Relaxed point defects in Ta3GaC (Cmcm)

Each is one defect in a periodic cell, named by the atoms that it adds and removes. Nearby atoms may have rearranged, and its site needn't be the most stable one. Unless it was free, the lattice is the bulk crystal's, which may come from another functional.

One interstitial H atom (C10Ga10HTa30), relaxed in r2SCAN with the lattice free:
51
Lattice="0 0 8.3627 8.0695 -5.4131 0 8.0695 5.4131 0" pbc="T T T"
C 3.193 -0.019 0.015
C 6.423 -0.007 0.02
C 9.655 -0.001 0.023
C 12.887 -0.007 0.02
C 8.047 5.394 0.015
Ta 4.817 -1.456 0.434
Ta 8.043 -1.446 0.444
Ta 11.266 -1.446 0.444
Ta 9.655 3.945 0.449
Ta 6.423 3.957 0.434
Ta 8.046 -4.897 2.11
Ga 6.43 -2.799 2.11
Ga 9.655 -2.788 2.11
Ta 3.194 0.516 2.11
Ta 6.422 0.522 2.11
Ta 9.655 0.538 2.11
Ta 12.887 0.522 2.11
Ga 4.81 2.614 2.11
Ga 8.028 2.618 2.11
Ga 11.281 2.618 2.11
Ta 4.817 -1.456 3.787
Ta 8.043 -1.446 3.776
Ta 11.266 -1.446 3.776
Ta 9.655 3.945 3.772
Ta 6.423 3.957 3.787
C 3.193 -0.019 4.206
C 6.423 -0.007 4.201
C 9.655 -0.001 4.198
C 12.887 -0.007 4.201
C 8.047 5.394 4.206
Ta 6.441 -3.982 4.622
Ta 9.655 -3.962 4.579
Ta 4.799 1.431 4.622
Ta 8.034 1.441 4.621
Ta 11.276 1.441 4.621
Ga 4.841 -2.661 6.292
Ga 8.045 -2.608 6.292
Ga 11.264 -2.608 6.292
Ta 3.236 -0.599 6.292
Ta 6.422 -0.535 6.292
Ta 9.655 -0.511 6.292
Ta 12.887 -0.535 6.292
H 1.585 0.511 6.292
Ga 6.399 2.752 6.292
Ga 9.655 2.763 6.292
Ta 8.004 4.814 6.292
Ta 6.441 -3.982 7.961
Ta 9.655 -3.962 8.004
Ta 4.799 1.431 7.961
Ta 8.034 1.441 7.963
Ta 11.276 1.441 7.963

One interstitial O atom (C16Ga16OTa48), relaxed in r2SCAN with the lattice free:
81
Lattice="-6.4296 0 -8.3916 0 0 16.7831 12.8593 10.8811 8.3916" pbc="T T T"
Ga 0.001 2.796 -2.103
Ta 3.216 6.898 -0.471
Ta -1.595 1.422 -0.405
C 1.613 5.448 -0.016
Ta 0.019 3.986 0.435
Ta 4.825 9.403 0.397
Ta -3.214 0.502 2.093
Ta -0.009 0.464 2.093
Ga -1.594 2.603 2.093
Ga 1.574 2.552 2.093
O 3.216 4.807 2.093
Ta 1.587 6.038 2.093
Ta 4.845 6.038 2.093
Ga 3.216 8.107 2.093
Ta 0.019 3.986 3.751
Ta 4.825 9.403 3.789
Ta 8.045 9.423 3.788
Ta 3.216 3.931 3.922
C 1.613 5.448 4.202
C 4.819 5.448 4.202
C 6.437 10.863 4.197
Ta -1.595 1.422 4.59
Ta 1.617 1.435 4.628
Ta 6.433 6.872 4.599
Ta 3.216 6.898 4.656
Ga 0.001 2.796 6.289
Ta 1.617 4.894 6.303
Ta 4.814 4.894 6.303
Ga 4.839 8.23 6.3
Ga 8.021 8.23 6.278
Ta 6.43 10.338 6.289
Ta 9.645 10.322 6.298
Ga 3.216 2.764 6.354
Ta -1.616 1.435 7.949
Ta 1.596 1.422 7.987
Ta 3.216 6.88 7.965
Ta 6.428 6.872 7.978
C 1.606 5.426 8.4
C 4.825 5.426 8.4
C 6.424 10.863 8.38
C 9.645 10.861 8.387
Ta -0.017 3.986 8.826
Ta 3.216 3.979 8.822
Ta 4.816 9.423 8.789
Ta 8.036 9.403 8.788
Ta -3.214 0.496 10.484
Ta 0.01 0.464 10.484
Ga -1.573 2.552 10.484
Ga 1.595 2.603 10.484
Ta 1.607 5.989 10.484
Ta 4.824 5.989 10.484
Ga 3.216 8.088 10.484
Ga 6.394 8.12 10.484
Ta -0.017 3.986 12.143
Ta 3.216 3.979 12.147
Ta 4.816 9.423 12.179
Ta 8.036 9.403 12.181
C 1.606 5.426 12.569
C 4.825 5.426 12.569
C 6.424 10.863 12.588
C 9.645 10.861 12.582
Ta -1.616 1.435 13.02
Ta 1.596 1.422 12.982
Ta 3.216 6.88 13.003
Ta 6.428 6.872 12.991
Ga 3.216 2.764 14.615
Ta 1.617 4.894 14.666
Ta 4.814 4.894 14.666
Ga 4.839 8.23 14.669
Ga 8.021 8.23 14.691
Ta 6.43 10.338 14.68
Ta 9.645 10.322 14.671
Ta 1.617 1.435 16.341
Ta 6.433 6.872 16.369
C 4.819 5.448 16.767
C 6.437 10.863 16.772
C 9.645 10.871 16.771
Ta 3.216 3.931 17.047
Ta 8.045 9.423 17.181
Ga 6.466 8.12 18.876
C 9.645 10.871 20.981

One interstitial N atom (C16Ga16NTa48), relaxed in r2SCAN with the lattice free:
81
Lattice="-6.4278 0 -8.4116 0 0 16.8232 12.8556 10.868 8.4116" pbc="T T T"
Ga 0.006 2.799 -2.108
Ta 3.22 6.903 -0.484
Ta -1.59 1.433 -0.402
C 1.61 5.453 -0.036
Ta 0.014 3.985 0.422
Ta 4.826 9.402 0.39
Ta -3.207 0.507 2.098
Ta -0.005 0.47 2.098
Ga -1.587 2.609 2.098
Ga 1.572 2.574 2.098
N 3.22 4.711 2.098
Ta 1.648 5.965 2.098
Ta 4.793 5.965 2.098
Ga 3.22 8.095 2.098
Ta 0.014 3.985 3.773
Ta 4.826 9.402 3.806
Ta 8.044 9.415 3.787
Ta 3.22 3.963 3.941
C 1.61 5.453 4.232
C 4.831 5.453 4.232
C 6.44 10.857 4.205
Ta -1.59 1.433 4.598
Ta 1.621 1.443 4.628
Ta 6.434 6.874 4.615
Ta 3.22 6.903 4.68
Ga 0.007 2.799 6.304
Ta 1.62 4.904 6.334
Ta 4.821 4.904 6.334
Ga 4.845 8.234 6.319
Ga 8.023 8.234 6.288
Ta 6.434 10.343 6.304
Ta 9.648 10.325 6.306
Ga 3.22 2.766 6.368
Ta -1.608 1.443 7.979
Ta 1.603 1.433 8.01
Ta 3.22 6.886 7.985
Ta 6.435 6.874 7.992
C 1.611 5.434 8.426
C 4.83 5.434 8.426
C 6.428 10.857 8.403
C 9.648 10.858 8.405
Ta -0.001 3.985 8.834
Ta 3.22 3.985 8.848
Ta 4.825 9.415 8.82
Ta 8.043 9.402 8.802
Ta -3.207 0.511 10.509
Ta 0.018 0.47 10.509
Ga -1.559 2.574 10.509
Ga 1.6 2.609 10.509
Ta 1.605 5.988 10.509
Ta 4.835 5.988 10.509
Ga 3.22 8.079 10.509
Ga 6.433 8.092 10.509
Ta -0.001 3.985 12.185
Ta 3.22 3.985 12.171
Ta 4.825 9.415 12.199
Ta 8.043 9.402 12.217
C 1.611 5.434 12.593
C 4.83 5.434 12.593
C 6.428 10.857 12.616
C 9.648 10.858 12.614
Ta -1.608 1.443 13.04
Ta 1.603 1.433 13.009
Ta 3.22 6.886 13.034
Ta 6.435 6.874 13.027
Ga 3.22 2.766 14.651
Ta 1.62 4.904 14.685
Ta 4.821 4.904 14.685
Ga 4.845 8.234 14.7
Ga 8.023 8.234 14.731
Ta 6.434 10.343 14.715
Ta 9.648 10.325 14.713
Ta 1.621 1.443 16.391
Ta 6.434 6.874 16.403
C 4.831 5.453 16.787
C 6.44 10.857 16.814
C 9.648 10.862 16.817
Ta 3.22 3.963 17.078
Ta 8.044 9.415 17.232
Ga 6.436 8.092 18.921
C 9.648 10.862 21.026

One interstitial B atom (BC16Ga16Ta48), relaxed in r2SCAN with the lattice free:
81
Lattice="-6.4967 -0.0222 -8.3645 0 0.0444 16.729 12.9934 10.8399 8.3914" pbc="T T T"
Ta -4.872 1.208 -3.805
Ga -0.001 2.785 -2.111
Ta -1.618 1.431 -0.439
Ta 3.245 6.848 -0.422
C -6.496 -0.001 -0.025
C -3.248 -0.001 -0.025
C 1.625 5.401 -0.01
Ta -0.001 3.964 0.403
Ta 4.867 9.372 0.426
Ta -3.253 0.537 2.064
Ta -0.009 0.517 2.061
Ga -1.617 2.629 2.088
Ga 1.625 2.601 2.061
Ta 4.864 5.948 2.091
Ta 1.625 5.953 2.071
Ga 3.239 8.043 2.083
Ta 8.121 9.36 3.735
Ta 0.008 4.003 3.76
Ta 3.241 4.003 3.76
Ta 4.855 9.375 3.755
C 4.884 5.42 4.178
C 1.625 5.517 4.151
C 6.43 10.763 4.17
Ta -1.65 1.424 4.591
Ta 3.259 6.864 4.6
Ta 6.496 6.855 4.604
B 1.625 3.229 5.161
Ga -0.056 2.81 6.288
Ga 3.305 2.81 6.288
Ta 4.886 4.925 6.278
Ta 1.625 5.059 6.301
Ga 4.873 8.196 6.272
Ga 8.121 8.193 6.268
Ta 6.49 10.281 6.286
Ta 9.753 10.281 6.286
Ta -1.629 1.453 7.926
Ta 1.625 1.457 7.931
Ta 6.501 6.87 7.942
Ta 3.269 6.904 7.974
C 4.874 5.437 8.369
C 1.625 5.464 8.408
Ta 0.008 4.012 8.792
Ta 3.242 4.012 8.792
Ta 4.879 9.394 8.79
Ta 8.121 9.402 8.781
Ta -3.238 0.54 10.425
Ta 0.005 0.559 10.428
Ga 1.625 2.65 10.443
Ga 6.507 8.065 10.448
Ga -1.63 2.651 10.453
Ta 1.625 6.008 10.468
Ta 4.882 5.97 10.456
Ga 3.269 8.066 10.462
Ta 0.003 4.008 12.111
Ta 3.246 4.008 12.111
Ta 4.891 9.397 12.119
Ta 8.121 9.416 12.127
C 1.625 5.439 12.545
C 4.862 5.442 12.542
C 6.504 10.847 12.558
C 9.739 10.847 12.558
Ta -1.597 1.446 12.956
Ta 1.625 1.473 12.951
Ta 3.25 6.877 12.968
Ta 6.487 6.886 12.965
Ga 3.25 2.83 14.618
Ta 1.625 4.913 14.635
Ta 4.86 4.947 14.642
Ga 4.873 8.218 14.637
Ga 8.121 8.208 14.645
Ta 6.506 10.301 14.651
Ta 9.737 10.301 14.651
Ta 1.625 1.478 16.288
Ta 6.477 6.926 16.338
C 4.872 5.459 16.733
C 6.497 10.854 16.729
C 9.745 10.854 16.729
Ta 3.251 4.009 17.132
Ta 8.121 9.415 17.169
Ga 6.478 8.088 18.826
C 9.813 10.807 20.899

One interstitial He atom (C16Ga16HeTa48), relaxed in r2SCAN with the lattice free:
81
Lattice="-6.4573 0 -8.364 0 0 16.728 12.9145 10.8433 8.364" pbc="T T T"
Ga 0.001 2.781 -2.096
Ta -1.603 1.415 -0.412
Ta 3.229 6.852 -0.417
C 1.627 5.409 0.025
Ta 0.017 3.965 0.449
Ta 4.853 9.374 0.427
Ta -3.228 0.512 2.086
Ta 0.008 0.521 2.086
Ga -1.621 2.611 2.086
Ga 1.655 2.584 2.086
He 3.229 4.857 2.086
Ta 1.482 6.09 2.086
Ta 4.977 6.09 2.086
Ga 3.229 8.049 2.086
Ta 0.017 3.965 3.722
Ta 4.853 9.374 3.745
Ta 8.083 9.386 3.793
Ta 3.229 3.889 3.93
C 1.627 5.409 4.147
C 4.832 5.409 4.147
C 6.465 10.826 4.179
C 9.687 10.834 4.197
Ta -1.603 1.415 4.584
Ta 1.626 1.43 4.618
Ta 3.229 6.852 4.589
Ta 6.468 6.851 4.589
Ga 0.001 2.781 6.268
Ga 3.229 2.755 6.327
Ta 1.617 4.87 6.262
Ta 4.842 4.87 6.262
Ga 4.847 8.185 6.259
Ga 8.069 8.185 6.277
Ta 6.458 10.287 6.268
Ta 9.687 10.277 6.287
Ta -1.624 1.43 7.918
Ta 3.229 6.853 7.941
Ta 6.448 6.851 7.947
Ta 1.605 1.415 7.952
C 1.615 5.403 8.36
C 4.844 5.403 8.36
C 6.451 10.826 8.357
C 9.687 10.818 8.368
Ta 4.833 9.386 8.743
Ta -0.015 3.965 8.813
Ta 3.229 3.964 8.764
Ta 8.063 9.374 8.791
Ta -3.228 0.454 10.45
Ta -0.007 0.521 10.45
Ga -1.653 2.584 10.45
Ga 1.622 2.611 10.45
Ta 1.632 5.949 10.45
Ta 4.827 5.949 10.45
Ga 3.229 8.063 10.45
Ga 6.378 8.112 10.45
Ta -0.015 3.965 12.086
Ta 3.229 3.964 12.136
Ta 8.063 9.374 12.109
Ta 4.833 9.386 12.157
C 1.615 5.403 12.54
C 4.844 5.403 12.54
C 6.451 10.826 12.543
C 9.687 10.818 12.532
Ta 1.605 1.415 12.948
Ta -1.624 1.43 12.982
Ta 3.229 6.853 12.958
Ta 6.448 6.851 12.953
Ga 3.229 2.755 14.572
Ta 1.617 4.87 14.637
Ta 4.842 4.87 14.637
Ga 4.847 8.185 14.641
Ga 8.069 8.185 14.623
Ta 6.458 10.287 14.632
Ta 9.687 10.277 14.613
Ta 1.626 1.43 16.282
Ta 6.468 6.851 16.311
C 6.465 10.826 16.721
C 9.687 10.834 16.703
C 4.832 5.409 16.753
Ta 3.229 3.889 16.97
Ta 8.083 9.386 17.107
Ga 6.538 8.112 18.814
